Relaxed structures from a DFT study of an ordered monolayer of the carboxylic acid C13H23F3O2 (R-COOH → RCOO* + H*, R = 12,12,12-trifluorododecyl, H* on a surface anion) on bare α-Al2O3(0001)

They can include metastable forms, forms that only their symmetry keeps from distorting, and reference structures, such as a clean host or a free molecule. Many lattices were held, and may come from another functional. Learned potentials proposed many of the starting structures, and made any amorphous part.

A slab (24 Al, 26 C, 6 F, 46 H and 40 O atoms), relaxed in rev-vdW-DF2 with the first 15 atoms held:
142
Lattice="1.7966 12.4468 0 -4.4914 1.5559 0 0 0 42" pbc="T T F"
Al -4.49 1.556 1
Al -0.897 4.668 1
Al -1.796 9.335 1
O -1.574 0.59 1.137
O -3.192 2.625 1.137
O -0.621 3.009 1.137
O -2.472 5.258 1.137
O 0.401 5.737 1.137
O -1.519 7.677 1.137
O 1.121 8.369 1.137
O -0.498 10.404 1.137
O -2.417 12.344 1.137
Al -3.592 4.149 2.002
Al 0.001 7.261 2.002
Al -0.897 11.929 2.002
Al -1.797 2.072 2.297
Al -2.692 6.747 2.299
Al 0.897 9.854 2.304
O -0.212 1.618 3.301
O -2.186 3.664 3.3
O -3.871 5.598 3.294
O -1.116 6.29 3.303
O -3.093 8.343 3.296
O -0.285 8.712 3.303
O -2.021 10.962 3.307
O 0.499 11.45 3.298
O -1.183 13.382 3.302
Al -0.884 4.671 4.185
Al -1.8 9.34 4.192
Al 1.793 12.437 4.186
Al -3.584 4.138 4.602
Al -0.004 7.278 4.644
Al -0.908 11.923 4.646
O -1.402 0.503 5.502
O -3.372 2.521 5.524
O -0.594 3.225 5.504
O -2.287 5.136 5.491
O 0.234 5.637 5.497
O -1.551 7.901 5.502
O -3.197 9.804 5.548
O -0.674 10.297 5.493
O -2.419 12.572 5.531
Al -1.767 2.097 6.443
Al -2.68 6.723 6.427
Al 0.89 9.855 6.558
Al -0.886 4.711 6.798
Al -1.784 9.377 6.779
Al 1.74 12.43 6.777
O -1.288 6.262 7.599
O -2.961 1.11 7.721
O -0.396 1.527 7.674
O -2.017 3.557 7.662
O -3.853 5.842 7.667
O -0.3 8.92 7.664
O -2.188 10.876 7.674
O 0.647 11.356 7.7
O -2.952 8.25 7.827
Al -3.594 4.176 7.874
Al -0.097 7.331 8.282
Al -0.899 11.824 8.315
H -2.912 1.621 8.627
H -2.626 7.778 8.692
O -3.144 1.923 10.109
O -2.441 7.103 10.145
O -0.197 7.271 10.063
O -1.079 12.128 10.089
C -1.497 13.244 10.641
C -1.314 6.929 10.654
H 1.328 10.978 11.676
H -0.835 5.219 11.774
H -0.286 1.111 11.896
C -2.243 13.089 11.944
C -1.152 6.257 11.997
H 0.843 6.992 12.337
H -2.139 6.209 12.483
H -0.707 8.977 12.476
C -4.373 1.958 12.642
H -2.356 2.757 12.643
H -1.667 12.407 12.596
C -0.11 6.933 12.89
H -3.81 4.657 13.291
C -3.18 2.588 13.361
C -0.536 8.325 13.356
H 1.11 12.669 13.375
H -3.051 10.675 13.731
H 0.068 6.293 13.774
H -1.51 8.255 13.88
H -0.255 10.995 14.036
H -2.795 1.872 14.115
C -3.533 3.904 14.056
H -1.483 4.554 14.33
C 0.49 8.977 14.281
H 0.054 2.205 14.679
H -2.972 6.532 14.789
C -2.406 4.452 14.932
C 0.027 10.312 14.863
H 0.724 8.284 15.113
H -2.493 12.716 15.154
H -0.899 10.155 15.45
H -1.461 0.564 15.565
C -2.747 5.792 15.581
H -2.17 3.712 15.722
C 1.079 10.984 15.745
H -0.711 6.461 15.901
H -3.682 5.687 16.167
H -2.279 8.409 16.333
C 0.614 12.3 16.369
C -1.645 6.346 16.484
H 1.376 10.284 16.552
H -3.685 2.202 16.685
H -0.31 12.129 16.952
H -0.757 2.554 17.121
C -2.014 7.682 17.127
C -0.121 0.486 17.269
H -1.42 5.612 17.281
H -0.024 8.498 17.37
H -2.929 7.553 17.737
C -0.554 1.804 17.911
C -0.905 8.27 17.999
H -1.723 10.275 18.007
H -2.547 13.775 18.068
H -3.048 4.083 18.334
H -1.506 1.654 18.451
H -0.575 7.516 18.737
C -1.351 9.533 18.737
H -0.164 4.429 18.803
C -3.994 3.905 18.879
H 0.627 10.442 18.908
H -2.197 9.285 19.403
F -1.185 12.341 19.485
C 0.042 3.645 19.551
C -0.216 10.151 19.556
H -3.782 3.144 19.651
F -2.227 6.02 19.891
H -0.886 3.488 20.125
H 0.174 9.436 20.299
C -0.633 11.383 20.315
C -3.434 5.766 20.509
F 0.419 11.986 20.944
F 0.653 5.396 21.055
F -1.576 11.118 21.268
F -3.161 4.917 21.545

A slab (24 Al, 26 C, 6 F, 46 H and 40 O atoms), relaxed in rev-vdW-DF2 with the first 15 atoms held:
142
Lattice="1.7966 12.4468 0 -4.4914 1.5559 0 0 0 42" pbc="T T F"
Al -4.49 1.556 1
Al -0.897 4.668 1
Al -1.796 9.335 1
O -1.574 0.59 1.137
O -3.192 2.625 1.137
O -0.621 3.009 1.137
O -2.472 5.258 1.137
O 0.401 5.737 1.137
O -1.519 7.677 1.137
O 1.121 8.369 1.137
O -0.498 10.404 1.137
O -2.417 12.344 1.137
Al -3.592 4.149 2.002
Al 0.001 7.261 2.002
Al -0.897 11.929 2.002
Al -1.799 2.074 2.305
Al -2.696 6.733 2.301
Al 0.905 9.862 2.3
O -0.22 1.626 3.294
O -2.206 3.669 3.293
O -3.886 5.622 3.31
O -1.098 6.287 3.299
O -3.054 8.331 3.321
O -0.274 8.699 3.299
O -2.021 10.946 3.304
O 0.492 11.449 3.3
O -1.188 13.383 3.301
Al -0.009 0.011 4.199
Al -0.928 4.651 4.213
Al -1.758 9.351 4.205
Al 0.025 7.239 4.542
Al -3.606 4.154 4.651
Al -0.897 11.943 4.653
O -1.391 0.508 5.514
O -3.422 2.526 5.532
O -0.644 3.208 5.496
O -2.28 5.147 5.48
O -3.228 9.783 5.548
O -0.688 10.275 5.494
O -2.436 12.564 5.475
O 0.24 5.695 5.574
O -1.389 7.833 5.621
Al -1.863 2.066 6.483
Al 0.927 9.924 6.504
Al -2.692 6.662 6.596
Al -0.912 4.579 6.837
Al -1.815 9.367 6.828
Al -2.697 13.976 6.824
Al -0.018 7.174 7.247
O -3.866 5.713 7.632
O -2.916 8.213 7.644
O -2.195 10.898 7.629
O 0.615 11.356 7.649
O -2.963 1.085 7.671
O -2.05 3.495 7.66
O -1.299 6.121 7.693
O -0.259 8.888 7.708
O -0.373 1.535 7.812
Al -3.47 4.19 8.334
Al -0.933 11.908 8.275
H -0.892 1.51 8.706
H -0.175 9.206 8.778
O -3.629 4.254 10.1
O -0.111 9.474 10.081
O -0.852 11.624 10.06
O -1.255 1.95 10.251
C -0.299 2.612 10.71
C -0.397 10.562 10.653
H 0.281 5.361 11.591
H -2.541 12.729 11.691
H -2.919 5.733 11.767
C -0.396 3.344 12.03
H 0.916 12.577 11.969
C -0.123 10.689 12.127
H -1.443 3.666 12.158
C 0.606 4.492 12.195
C 1.134 11.558 12.329
H 0.028 9.681 12.543
H -0.988 11.156 12.628
H -0.219 2.581 12.813
H -1.659 7.143 13.224
H -2.621 1.146 13.34
H -2.84 8.447 13.373
H -3.619 2.571 13.598
C -3.661 6.454 13.652
C -2.534 7.478 13.815
C 1.595 11.594 13.785
C -3.433 1.547 13.976
H -0.105 5.286 14.103
H -2.706 12.118 14.142
H -3.399 5.547 14.233
H 0.783 11.989 14.427
H -0.075 8.261 14.799
H -0.908 2.133 14.983
H -1.168 9.624 15.066
H -1.954 3.534 15.227
C -2.102 7.674 15.269
C -2.965 1.63 15.427
C -0.907 8.614 15.439
C -1.734 2.518 15.612
H -1.842 6.686 15.698
H -0.948 13.058 15.804
H -2.956 8.048 15.869
H -3.79 2.012 16.06
H -2.869 10.808 16.426
H -3.702 4.686 16.613
H 0.564 10.633 16.733
H -0.263 4.521 16.888
C -0.423 8.707 16.886
C -1.265 2.607 17.062
C 0.799 9.607 17.077
C -0.037 3.498 17.251
H -0.184 7.69 17.253
H -1.039 1.59 17.436
H -1.248 9.068 17.53
H -2.092 2.981 17.696
H -1.143 11.739 18.153
H -1.993 5.644 18.298
H -2.218 13.127 18.392
H -3.065 7.037 18.512
C 1.278 9.65 18.528
C 0.434 3.566 18.703
C -1.998 12.106 18.749
C -2.84 6.026 18.894
H -2.981 10.181 18.869
H -3.827 4.103 19.066
H 0.449 9.997 19.173
H -0.396 3.93 19.338
F -1.162 0.421 19.809
F -0.198 6.809 19.878
C -1.611 12.153 20.23
F -2.642 1.978 20.261
F -1.666 8.384 20.305
C -2.433 6.115 20.367
C -0.505 13.126 20.537
C -1.32 7.094 20.62
H -1.281 11.162 20.583
H -2.098 5.134 20.745
H -2.472 12.452 20.849
H -3.284 6.435 20.991
F -0.924 7.104 21.929
F -0.136 13.09 21.854

A slab (16 Al, 13 C, 3 F, 23 H and 26 O atoms), relaxed in rev-vdW-DF2 with the first 10 atoms held:
81
Lattice="2.6948 7.7793 0 -4.4914 1.5559 0 0 0 42" pbc="T T F"
Al -4.49 1.556 1
Al -0.897 4.668 1
O -1.574 0.59 1.137
O -3.192 2.625 1.137
O -0.621 3.009 1.137
O -2.472 5.258 1.137
O 0.401 5.737 1.137
O -1.519 7.677 1.137
Al -3.592 4.149 2.002
Al 0.001 7.261 2.002
Al -1.797 2.07 2.303
Al -2.69 6.746 2.3
O -0.2 1.621 3.293
O -2.172 3.668 3.318
O 0.623 4.04 3.306
O -1.124 6.283 3.302
O 1.39 6.778 3.292
O -0.295 8.73 3.308
Al -0.88 4.674 4.215
Al 2.669 7.778 4.212
Al -3.577 4.138 4.566
Al -0.002 7.278 4.65
O -1.373 0.491 5.46
O 0.165 5.625 5.498
O -1.531 7.879 5.491
O -3.348 2.587 5.584
O -0.543 3.177 5.565
O -2.303 5.135 5.569
Al 1.742 5.249 6.451
Al -1.785 1.987 6.583
Al -0.842 4.656 6.858
Al -1.804 9.247 6.855
Al -3.571 4.074 7.339
O 1.452 6.648 7.582
O -2.95 1.053 7.654
O -0.384 1.463 7.692
O -1.973 3.544 7.687
O 0.717 4.211 7.653
O -1.2 6.2 7.842
H -1.89 6.123 8.544
Al 0.138 7.383 8.586
O -1.37 7.702 9.837
H -3.022 2.338 9.901
H -0.556 2.276 10.139
O 1.274 7.412 10.062
C -1.943 8.799 10.149
C -3.796 2.153 10.672
H -2.784 4.717 10.857
C -0.039 1.883 11.033
H -0.193 4.735 11.132
H -3.234 1.754 11.538
C 0.916 2.933 11.6
H -0.826 1.663 11.776
C 0.227 4.229 12.024
H -2.46 6.967 12.121
H 0.098 7.011 12.339
H -3.044 4.059 12.474
H -0.639 3.987 12.672
C 1.164 5.18 12.767
C 0.497 6.479 13.223
H 2.323 7.632 13.337
H -2.349 1.445 13.613
H 1.585 4.655 13.647
H -0.374 6.245 13.861
C 1.455 7.397 13.984
H -0.064 2.102 14.406
C -1.875 0.922 14.468
H -1.992 3.688 14.838
H 1.87 6.855 14.856
C -0.865 1.857 15.132
H 0.001 8.472 15.176
H 0.321 4.375 15.522
C -1.482 3.154 15.661
H -0.37 1.324 15.966
F -1.659 6.095 16
C -0.417 4.063 16.279
H -2.253 2.915 16.413
C -0.963 5.319 16.901
H 0.138 3.536 17.073
F 0.026 6.114 17.408
F -1.832 5.061 17.93

A slab (16 Al, 13 C, 3 F, 23 H and 26 O atoms), relaxed in rev-vdW-DF2 with the first 10 atoms held:
81
Lattice="2.6948 7.7793 0 -4.4914 1.5559 0 0 0 42" pbc="T T F"
Al -4.49 1.556 1
Al -0.897 4.668 1
O -1.574 0.59 1.137
O -3.192 2.625 1.137
O -0.621 3.009 1.137
O -2.472 5.258 1.137
O 0.401 5.737 1.137
O -1.519 7.677 1.137
Al -3.592 4.149 2.002
Al 0.001 7.261 2.002
Al -1.796 2.073 2.302
Al -2.692 6.744 2.3
O -0.212 1.623 3.295
O -2.189 3.671 3.304
O 0.62 4.045 3.308
O -1.116 6.285 3.297
O 1.397 6.777 3.298
O -0.286 8.715 3.301
Al -0.004 0.002 4.194
Al -0.896 4.669 4.187
Al -3.587 4.141 4.62
Al 0.003 7.269 4.634
O -1.373 0.477 5.488
O -3.364 2.528 5.518
O -0.61 3.203 5.519
O -2.286 5.155 5.534
O 0.192 5.634 5.521
O -1.525 7.865 5.496
Al -1.793 2.033 6.515
Al 1.771 5.215 6.462
Al -0.873 4.637 6.781
Al -1.781 9.293 6.797
O -2.946 1.094 7.627
O -0.401 1.479 7.703
O -1.988 3.56 7.702
O 0.662 4.231 7.663
O 1.578 6.64 7.663
O -1.245 6.196 7.767
Al -3.591 4.109 7.861
Al 0.124 7.324 8.289
H -1.716 6.044 8.676
O -0.144 7.34 10.05
O -2.092 6.225 10.23
C -1.305 7.111 10.63
H -2.709 1.571 11.334
H 1.971 7.088 11.336
C -1.679 8.053 11.752
C -3.255 1.203 12.22
H 0.032 1.432 12.404
H -2.004 3.6 12.552
H -2.12 7.465 12.574
H 0.177 8.411 12.815
C -3.745 2.409 13.021
C -2.589 3.316 13.449
H 0.818 3.633 13.516
H -1.233 5.731 13.772
H 0.18 0.521 13.914
H -1.895 2.741 14.094
C -3.023 4.586 14.179
C -1.838 5.431 14.651
H 1.604 5.768 14.82
H 0.842 2.759 15.053
H -0.407 7.768 15.105
H -1.172 4.807 15.274
C -2.245 6.672 15.446
C -1.048 7.474 15.96
H 2.428 7.826 16.108
H 1.618 4.811 16.305
H -2.257 1.968 16.412
H -0.424 6.82 16.6
C -1.442 8.724 16.747
C -2.926 1.728 17.259
H 0.652 2.155 17.268
F -1.189 4.042 17.621
H -2.082 8.434 17.602
H -2.346 1.092 17.951
C -3.332 3.024 17.964
C -2.167 3.773 18.555
H -4.032 2.826 18.793
F -2.538 4.978 19.08
F -1.551 3.073 19.559

A slab (16 Al, 13 C, 3 F, 23 H and 26 O atoms), relaxed in rev-vdW-DF2 with the first 10 atoms held:
81
Lattice="2.6948 7.7793 0 -4.4914 1.5559 0 0 0 42" pbc="T T F"
Al -4.49 1.556 1
Al -0.897 4.668 1
O -1.574 0.59 1.137
O -3.192 2.625 1.137
O -0.621 3.009 1.137
O -2.472 5.258 1.137
O 0.401 5.737 1.137
O -1.519 7.677 1.137
Al -3.592 4.149 2.002
Al 0.001 7.261 2.002
Al -1.796 2.079 2.301
Al -2.692 6.737 2.301
O -0.217 1.633 3.288
O -2.191 3.681 3.31
O 0.626 4.054 3.331
O -1.11 6.276 3.304
O 1.396 6.768 3.29
O -0.289 8.71 3.276
Al -0.004 0.01 4.153
Al -0.902 4.662 4.228
Al 0.003 7.269 4.614
Al -3.586 4.146 4.656
O -3.332 2.492 5.451
O -0.608 3.247 5.524
O -1.523 7.842 5.464
O 1.324 8.235 5.45
O -2.264 5.173 5.578
O 0.154 5.656 5.568
Al 1.713 5.206 6.348
Al -1.763 2.074 6.474
Al -1.72 9.277 6.707
Al -0.847 4.65 6.942
O -0.38 1.464 7.525
O -2.922 1.119 7.614
O 1.703 6.554 7.626
O 0.746 4.156 7.72
O -2.013 3.573 7.755
Al 0.847 2.456 8.233
O -0.915 6.23 8.2
Al 0.444 7.499 8.344
H -1.801 6.52 8.518
O 1.296 8.131 9.882
O 0.369 1.827 9.971
C -0.298 0.806 10.369
H -1.272 7.501 10.607
H 1.671 6.097 11.439
C -1.747 7.893 11.525
C -4.252 1.633 11.582
H -3.189 1.9 11.697
H -0.618 5.307 11.785
H -2.256 5.343 12.444
H -0.292 0.485 12.464
C -1.214 5.657 12.651
C -1.149 7.184 12.738
H -0.092 7.495 12.864
H 0.036 3.127 13.125
H -1.677 3.077 13.567
H -1.677 7.521 13.651
C -0.689 3.46 13.894
C -0.723 4.989 13.936
H 0.293 5.361 14.178
H -3.801 2.627 14.568
H -1.054 0.861 14.788
H -1.368 5.312 14.776
C -0.155 1.334 15.233
C -0.328 2.852 15.253
H 0.605 3.316 15.624
H -1.11 3.126 15.988
H 2.203 6.504 16.049
H -0.542 8.355 15.977
C 0.091 0.731 16.617
C -1.452 8.558 16.569
H -3.541 2.796 17.093
F 0.032 6.111 17.233
H -0.783 0.939 17.265
F -2.129 5.775 17.419
C -1.079 6.467 17.961
C -1.299 7.957 17.968
H -0.442 8.405 18.498
H -2.199 8.142 18.577
F -0.89 5.97 19.222
